Relaxed surfaces of Mo2O3 (Pbca)

Miller indices refer to the conventional cell with roughly a = 15.4 Å, b = 5.4 Å, c = 5.7 Å. A slab's termination, or an adsorbate's site, needn't be the most stable one. Unless it was free, the lattice is the bulk crystal's, which may come from another functional.

A (100) slab with CO added as an adsorbate (1 C, 32 Mo and 49 O atoms), relaxed in r2SCAN+U with the first 24 atoms held:
82
Lattice="5.3707 5.713 0 -5.3707 5.713 0 0 0 28.4284" pbc="T T F"
O -0.829 0.927 6.097
O -1.864 3.783 6.096
O 3.507 3.783 6.097
O -0.83 6.639 6.096
Mo -0.095 4.748 6.489
Mo -2.6 7.605 6.489
Mo 2.771 7.605 6.49
Mo -0.094 10.461 6.489
O 1.044 3.082 7.128
O -3.738 5.938 7.129
O 1.632 5.938 7.128
O 1.044 8.796 7.129
Mo 0.022 1.447 7.957
Mo -2.714 4.304 7.956
Mo 2.656 4.303 7.956
Mo 0.021 7.16 7.955
O -1.926 2.265 8.403
O -0.766 5.121 8.402
O 4.604 5.121 8.402
O -1.927 7.978 8.401
O 0.78 2.294 9.816
O -3.474 5.15 9.815
O 1.898 5.15 9.816
O 0.78 8.007 9.816
Mo 0.001 4.312 10.241
Mo -2.694 7.168 10.241
Mo 2.677 7.168 10.242
Mo 0 10.025 10.241
O -1.647 3.101 11.046
O -1.047 5.956 11.046
O 4.324 5.956 11.047
O -1.647 8.813 11.046
Mo -0.003 1.906 11.784
Mo -2.692 4.763 11.785
Mo 2.68 4.762 11.788
Mo -0.003 7.619 11.785
O 0.82 3.838 12.182
O -3.514 6.695 12.182
O 1.856 6.694 12.184
O 0.818 9.551 12.184
O -0.831 1.892 13.747
O -1.866 4.752 13.748
O -0.831 7.607 13.748
O 3.499 4.745 13.757
Mo -0.006 3.824 14.146
Mo -2.69 6.683 14.147
Mo 2.681 6.678 14.149
Mo -0.009 9.538 14.148
O 1.635 2.63 14.893
O -4.333 5.487 14.885
O 1.037 5.486 14.89
O 1.638 8.345 14.885
Mo -0.011 1.419 15.688
Mo -2.686 4.277 15.688
Mo 2.678 4.273 15.711
Mo -0.01 7.133 15.688
O -0.79 3.434 16.11
O -1.908 6.298 16.115
O 3.463 6.294 16.119
O -0.788 9.149 16.121
O -4.61 6.324 17.525
O 0.761 6.331 17.526
O 1.921 9.18 17.529
O 1.934 3.489 17.57
Mo -0.019 4.285 17.962
Mo 2.707 7.144 17.974
Mo -2.667 7.161 17.97
Mo -0.026 9.998 17.975
O -1.054 2.658 18.798
O -1.639 5.517 18.796
O 3.721 5.489 18.792
O -1.065 8.377 18.819
Mo 0.075 0.99 19.428
Mo -2.777 3.853 19.438
Mo 0.088 6.706 19.434
Mo 2.632 3.855 19.561
O 1.845 1.969 19.813
O 0.843 4.81 19.8
O 1.856 7.672 19.831
O 0.822 10.531 19.831
C 3.3 4.162 21.554
O 3.651 4.354 22.618

A (100) slab with CO added as an adsorbate (1 C, 32 Mo and 49 O atoms), relaxed in r2SCAN+U with the first 24 atoms held:
82
Lattice="5.3707 5.713 0 -5.3707 5.713 0 0 0 28.4284" pbc="T T F"
O -0.829 0.927 6.097
O -1.864 3.783 6.096
O 3.507 3.783 6.097
O -0.83 6.639 6.096
Mo -0.095 4.748 6.489
Mo -2.6 7.605 6.489
Mo 2.771 7.605 6.49
Mo -0.094 10.461 6.489
O 1.044 3.082 7.128
O -3.738 5.938 7.129
O 1.632 5.938 7.128
O 1.044 8.796 7.129
Mo 0.022 1.447 7.957
Mo -2.714 4.304 7.956
Mo 2.656 4.303 7.956
Mo 0.021 7.16 7.955
O -1.926 2.265 8.403
O -0.766 5.121 8.402
O 4.604 5.121 8.402
O -1.927 7.978 8.401
O 0.78 2.294 9.816
O -3.474 5.15 9.815
O 1.898 5.15 9.816
O 0.78 8.007 9.816
Mo 0.001 4.311 10.241
Mo -2.694 7.167 10.241
Mo 2.677 7.167 10.241
Mo 0 10.024 10.24
O -1.646 3.1 11.045
O -1.047 5.955 11.046
O 4.324 5.956 11.045
O -1.647 8.812 11.045
Mo -0.003 1.905 11.784
Mo -2.691 4.76 11.787
Mo 2.679 4.761 11.784
Mo -0.003 7.617 11.784
O 0.819 3.836 12.184
O -3.515 6.692 12.183
O 1.856 6.692 12.182
O 0.821 9.549 12.181
O -0.83 1.88 13.746
O 3.507 4.738 13.746
O -0.831 7.591 13.746
O -1.871 4.731 13.755
Mo -0.009 3.812 14.146
Mo -2.689 6.664 14.146
Mo 2.682 6.669 14.145
Mo -0.006 9.523 14.143
O 1.639 2.617 14.883
O -4.333 5.471 14.888
O 1.039 5.472 14.884
O 1.636 8.328 14.891
Mo -0.009 1.406 15.685
Mo -2.692 4.258 15.708
Mo 2.686 4.263 15.685
Mo -0.01 7.117 15.686
O -0.787 3.422 16.118
O -1.907 6.279 16.115
O 3.464 6.283 16.112
O -0.789 9.132 16.108
O 1.923 3.45 17.526
O -4.607 6.312 17.522
O 0.762 6.307 17.524
O 1.934 9.179 17.566
Mo -0.024 4.268 17.971
Mo -2.662 7.128 17.97
Mo 2.706 7.142 17.968
Mo -0.017 9.979 17.96
O -1.06 2.642 18.81
O -1.647 5.475 18.787
O 3.735 5.498 18.794
O -1.053 8.353 18.795
Mo 0.091 0.973 19.431
Mo 2.595 3.835 19.436
Mo 0.076 6.684 19.429
Mo -2.732 3.837 19.554
O 0.821 4.797 19.83
O -3.513 7.653 19.828
O 1.849 7.664 19.812
O 0.849 10.504 19.797
C -2.049 4.104 21.546
O -1.689 4.247 22.614

A (100) slab with H2O added as an adsorbate (2 H, 32 Mo and 49 O atoms), relaxed in r2SCAN+U with the first 24 atoms held:
83
Lattice="5.3707 5.713 0 -5.3707 5.713 0 0 0 28.4284" pbc="T T F"
O -0.829 0.927 6.097
O -1.864 3.783 6.096
O 3.507 3.783 6.097
O -0.83 6.639 6.096
Mo -0.095 4.748 6.489
Mo -2.6 7.605 6.489
Mo 2.771 7.605 6.49
Mo -0.094 10.461 6.489
O 1.044 3.082 7.128
O -3.738 5.938 7.129
O 1.632 5.938 7.128
O 1.044 8.796 7.129
Mo 0.022 1.447 7.957
Mo -2.714 4.304 7.956
Mo 2.656 4.303 7.956
Mo 0.021 7.16 7.955
O -1.926 2.265 8.403
O -0.766 5.121 8.402
O 4.604 5.121 8.402
O -1.927 7.978 8.401
O 0.78 2.294 9.816
O -3.474 5.15 9.815
O 1.898 5.15 9.816
O 0.78 8.007 9.816
Mo 0.001 4.311 10.241
Mo -2.693 7.168 10.24
Mo 2.677 7.167 10.241
Mo 0 10.024 10.24
O -1.646 3.099 11.046
O -1.047 5.956 11.045
O 4.323 5.955 11.046
O -1.647 8.813 11.046
Mo -0.003 1.905 11.785
Mo -2.691 4.762 11.783
Mo 2.679 4.761 11.786
Mo -0.003 7.618 11.786
O 0.821 3.835 12.183
O -3.514 6.693 12.181
O 1.856 6.693 12.181
O 0.822 9.55 12.179
O -1.866 4.745 13.748
O -0.827 7.596 13.75
O -0.828 1.88 13.751
O 3.501 4.731 13.754
Mo -0.009 3.815 14.146
Mo -2.69 6.679 14.141
Mo 2.684 6.666 14.143
Mo -0.004 9.526 14.142
O 1.634 2.621 14.896
O -4.335 5.482 14.887
O 1.043 5.471 14.879
O 1.645 8.334 14.881
Mo -0.017 1.413 15.693
Mo -2.69 4.268 15.686
Mo 2.683 4.266 15.697
Mo 0.013 7.115 15.701
O -0.795 3.431 16.112
O -1.911 6.3 16.111
O 3.461 6.28 16.113
O -0.783 9.139 16.104
O -4.605 6.324 17.546
O 0.771 6.294 17.519
O 1.898 9.173 17.52
O 1.927 3.45 17.563
Mo -2.643 7.121 17.926
Mo -0.029 4.293 17.979
Mo 2.654 7.139 17.968
Mo -0.03 9.979 17.951
O -1.691 5.463 18.744
O -1.078 8.361 18.739
O -1.066 2.635 18.815
O 3.726 5.517 18.787
Mo 0.039 0.945 19.439
Mo -2.804 3.808 19.448
Mo 2.629 3.883 19.448
Mo -0.035 6.683 19.539
O 0.826 4.775 19.831
O 1.807 7.643 19.813
O 0.791 10.509 19.83
O -3.465 7.614 19.931
H -2.755 7.241 20.575
O -1.332 7.007 21.17
H -1.084 6.773 22.065

A (100) slab with H2O added as an adsorbate (2 H, 32 Mo and 49 O atoms), relaxed in r2SCAN+U with the first 24 atoms held:
83
Lattice="5.3707 5.713 0 -5.3707 5.713 0 0 0 28.4284" pbc="T T F"
O -0.829 0.927 6.097
O -1.864 3.783 6.096
O 3.507 3.783 6.097
O -0.83 6.639 6.096
Mo -0.095 4.748 6.489
Mo -2.6 7.605 6.489
Mo 2.771 7.605 6.49
Mo -0.094 10.461 6.489
O 1.044 3.082 7.128
O -3.738 5.938 7.129
O 1.632 5.938 7.128
O 1.044 8.796 7.129
Mo 0.022 1.447 7.957
Mo -2.714 4.304 7.956
Mo 2.656 4.303 7.956
Mo 0.021 7.16 7.955
O -1.926 2.265 8.403
O -0.766 5.121 8.402
O 4.604 5.121 8.402
O -1.927 7.978 8.401
O 0.78 2.294 9.816
O -3.474 5.15 9.815
O 1.898 5.15 9.816
O 0.78 8.007 9.816
Mo 0.001 4.311 10.241
Mo -2.693 7.167 10.24
Mo 2.677 7.167 10.241
Mo 0 10.023 10.241
O -1.646 3.099 11.045
O -1.047 5.956 11.045
O 4.324 5.956 11.045
O -1.646 8.812 11.046
Mo -0.002 1.904 11.784
Mo -2.691 4.761 11.784
Mo 2.68 4.761 11.785
Mo -0.002 7.617 11.786
O 0.822 3.836 12.182
O -3.514 6.692 12.181
O 1.857 6.692 12.182
O 0.821 9.548 12.182
O -0.829 1.878 13.748
O -1.866 4.738 13.748
O 3.507 4.733 13.749
O -0.825 7.592 13.751
Mo -0.008 3.811 14.143
Mo -2.687 6.671 14.143
Mo 2.684 6.665 14.145
Mo -0.003 9.522 14.145
O 1.636 2.617 14.885
O -4.333 5.476 14.885
O 1.042 5.469 14.882
O 1.643 8.329 14.885
Mo -0.013 1.406 15.689
Mo -2.689 4.264 15.689
Mo 2.687 4.26 15.688
Mo 0.005 7.113 15.699
O -0.794 3.423 16.109
O -1.909 6.289 16.114
O 3.465 6.275 16.114
O -0.782 9.137 16.113
O 1.918 3.44 17.531
O -4.606 6.312 17.533
O 0.771 6.295 17.53
O 1.906 9.165 17.524
Mo -0.034 4.272 17.969
Mo -2.658 7.126 17.957
Mo 2.679 7.125 17.975
Mo -0.029 9.985 17.967
O -1.059 2.628 18.807
O -1.676 5.464 18.765
O 3.738 5.512 18.805
O -1.07 8.362 18.772
Mo 0.095 0.971 19.443
Mo -2.796 3.801 19.446
Mo 2.591 3.863 19.423
Mo -0.006 6.667 19.479
O 0.805 4.775 19.829
O 1.81 7.637 19.819
O 0.812 10.506 19.842
O -3.456 7.631 19.894
H -2.261 7.122 20.832
O -1.374 6.842 21.263
H -1.166 7.483 21.947

A (100) slab with H2O added as an adsorbate (2 H, 32 Mo and 49 O atoms), relaxed in r2SCAN+U with the first 24 atoms held:
83
Lattice="5.3707 5.713 0 -5.3707 5.713 0 0 0 28.4284" pbc="T T F"
O -0.829 0.927 6.097
O -1.864 3.783 6.096
O 3.507 3.783 6.097
O -0.83 6.639 6.096
Mo -0.095 4.748 6.489
Mo -2.6 7.605 6.489
Mo 2.771 7.605 6.49
Mo -0.094 10.461 6.489
O 1.044 3.082 7.128
O -3.738 5.938 7.129
O 1.632 5.938 7.128
O 1.044 8.796 7.129
Mo 0.022 1.447 7.957
Mo -2.714 4.304 7.956
Mo 2.656 4.303 7.956
Mo 0.021 7.16 7.955
O -1.926 2.265 8.403
O -0.766 5.121 8.402
O 4.604 5.121 8.402
O -1.927 7.978 8.401
O 0.78 2.294 9.816
O -3.474 5.15 9.815
O 1.898 5.15 9.816
O 0.78 8.007 9.816
Mo 0.001 4.311 10.241
Mo -2.693 7.167 10.24
Mo 2.677 7.167 10.241
Mo 0 10.023 10.24
O -1.646 3.099 11.045
O -1.047 5.956 11.045
O 4.323 5.955 11.046
O -1.647 8.812 11.045
Mo -0.003 1.904 11.785
Mo -2.69 4.761 11.783
Mo 2.679 4.76 11.787
Mo -0.003 7.618 11.786
O 0.821 3.835 12.183
O -3.514 6.693 12.181
O 1.856 6.692 12.181
O 0.822 9.549 12.18
O -1.866 4.743 13.747
O -0.826 7.594 13.75
O -0.827 1.878 13.751
O 3.501 4.729 13.754
Mo -0.008 3.813 14.146
Mo -2.69 6.677 14.141
Mo 2.684 6.664 14.143
Mo -0.004 9.524 14.142
O 1.634 2.619 14.896
O -4.335 5.48 14.887
O 1.044 5.469 14.879
O 1.646 8.332 14.881
Mo -0.016 1.411 15.695
Mo -2.689 4.265 15.686
Mo 2.683 4.264 15.698
Mo 0.012 7.112 15.7
O -0.794 3.43 16.113
O -1.91 6.297 16.109
O 3.462 6.278 16.112
O -0.782 9.136 16.105
O -4.605 6.321 17.546
O 0.77 6.291 17.52
O 1.9 9.171 17.519
O 1.929 3.449 17.565
Mo -2.642 7.119 17.927
Mo -0.029 4.291 17.982
Mo 2.655 7.136 17.967
Mo -0.029 9.976 17.951
O -1.691 5.46 18.745
O -1.078 8.361 18.743
O -1.066 2.63 18.815
O 3.726 5.514 18.786
Mo 0.039 0.94 19.44
Mo -2.804 3.804 19.447
Mo 2.629 3.883 19.451
Mo -0.032 6.683 19.539
O 0.826 4.774 19.836
O 1.81 7.64 19.811
O 0.79 10.502 19.83
O -3.464 7.612 19.93
H -2.752 7.233 20.568
O -1.314 7.028 21.176
H -1.126 6.624 22.024

A (100) slab (32 Mo and 48 O atoms), relaxed in r2SCAN+U with the first 24 atoms held:
80
Lattice="5.3707 5.713 0 -5.3707 5.713 0 0 0 28.4284" pbc="T T F"
O -0.829 0.927 6.097
O -1.864 3.783 6.096
O 3.507 3.783 6.097
O -0.83 6.639 6.096
Mo -0.095 4.748 6.489
Mo -2.6 7.605 6.489
Mo 2.771 7.605 6.49
Mo -0.094 10.461 6.489
O 1.044 3.082 7.128
O -3.738 5.938 7.129
O 1.632 5.938 7.128
O 1.044 8.796 7.129
Mo 0.022 1.447 7.957
Mo -2.714 4.304 7.956
Mo 2.656 4.303 7.956
Mo 0.021 7.16 7.955
O -1.926 2.265 8.403
O -0.766 5.121 8.402
O 4.604 5.121 8.402
O -1.927 7.978 8.401
O 0.78 2.294 9.816
O -3.474 5.15 9.815
O 1.898 5.15 9.816
O 0.78 8.007 9.816
Mo 0.001 4.311 10.241
Mo -2.693 7.167 10.241
Mo 2.677 7.167 10.241
Mo 0 10.024 10.241
O -1.646 3.099 11.045
O -1.047 5.955 11.045
O 4.324 5.956 11.045
O -1.646 8.812 11.045
Mo -0.002 1.904 11.785
Mo -2.691 4.761 11.785
Mo 2.68 4.761 11.785
Mo -0.002 7.617 11.785
O 0.821 3.836 12.183
O -3.514 6.692 12.183
O 1.857 6.692 12.183
O 0.82 9.549 12.183
O -0.828 1.878 13.747
O -1.865 4.735 13.747
O 3.506 4.735 13.748
O -0.828 7.591 13.748
Mo -0.006 3.81 14.146
Mo -2.687 6.667 14.145
Mo 2.684 6.667 14.145
Mo -0.006 9.523 14.145
O 1.639 2.615 14.885
O -4.331 5.472 14.885
O 1.039 5.472 14.885
O 1.639 8.329 14.884
Mo -0.008 1.403 15.689
Mo -2.685 4.26 15.689
Mo 2.685 4.261 15.689
Mo -0.006 7.117 15.69
O -0.788 3.42 16.115
O -1.904 6.277 16.114
O 3.465 6.278 16.114
O -0.788 9.134 16.114
O 1.918 3.447 17.528
O -4.613 6.301 17.528
O 0.76 6.305 17.529
O 1.919 9.161 17.528
Mo -0.03 4.265 17.975
Mo -2.664 7.121 17.973
Mo 2.708 7.122 17.975
Mo -0.03 9.977 17.974
O -1.052 2.63 18.802
O -1.641 5.486 18.801
O 3.729 5.486 18.8
O -1.053 8.342 18.8
Mo 0.087 0.964 19.441
Mo -2.78 3.821 19.442
Mo 2.59 3.82 19.441
Mo 0.085 6.676 19.441
O 0.821 4.786 19.835
O -3.515 7.642 19.836
O 1.854 7.643 19.832
O 0.821 10.499 19.834
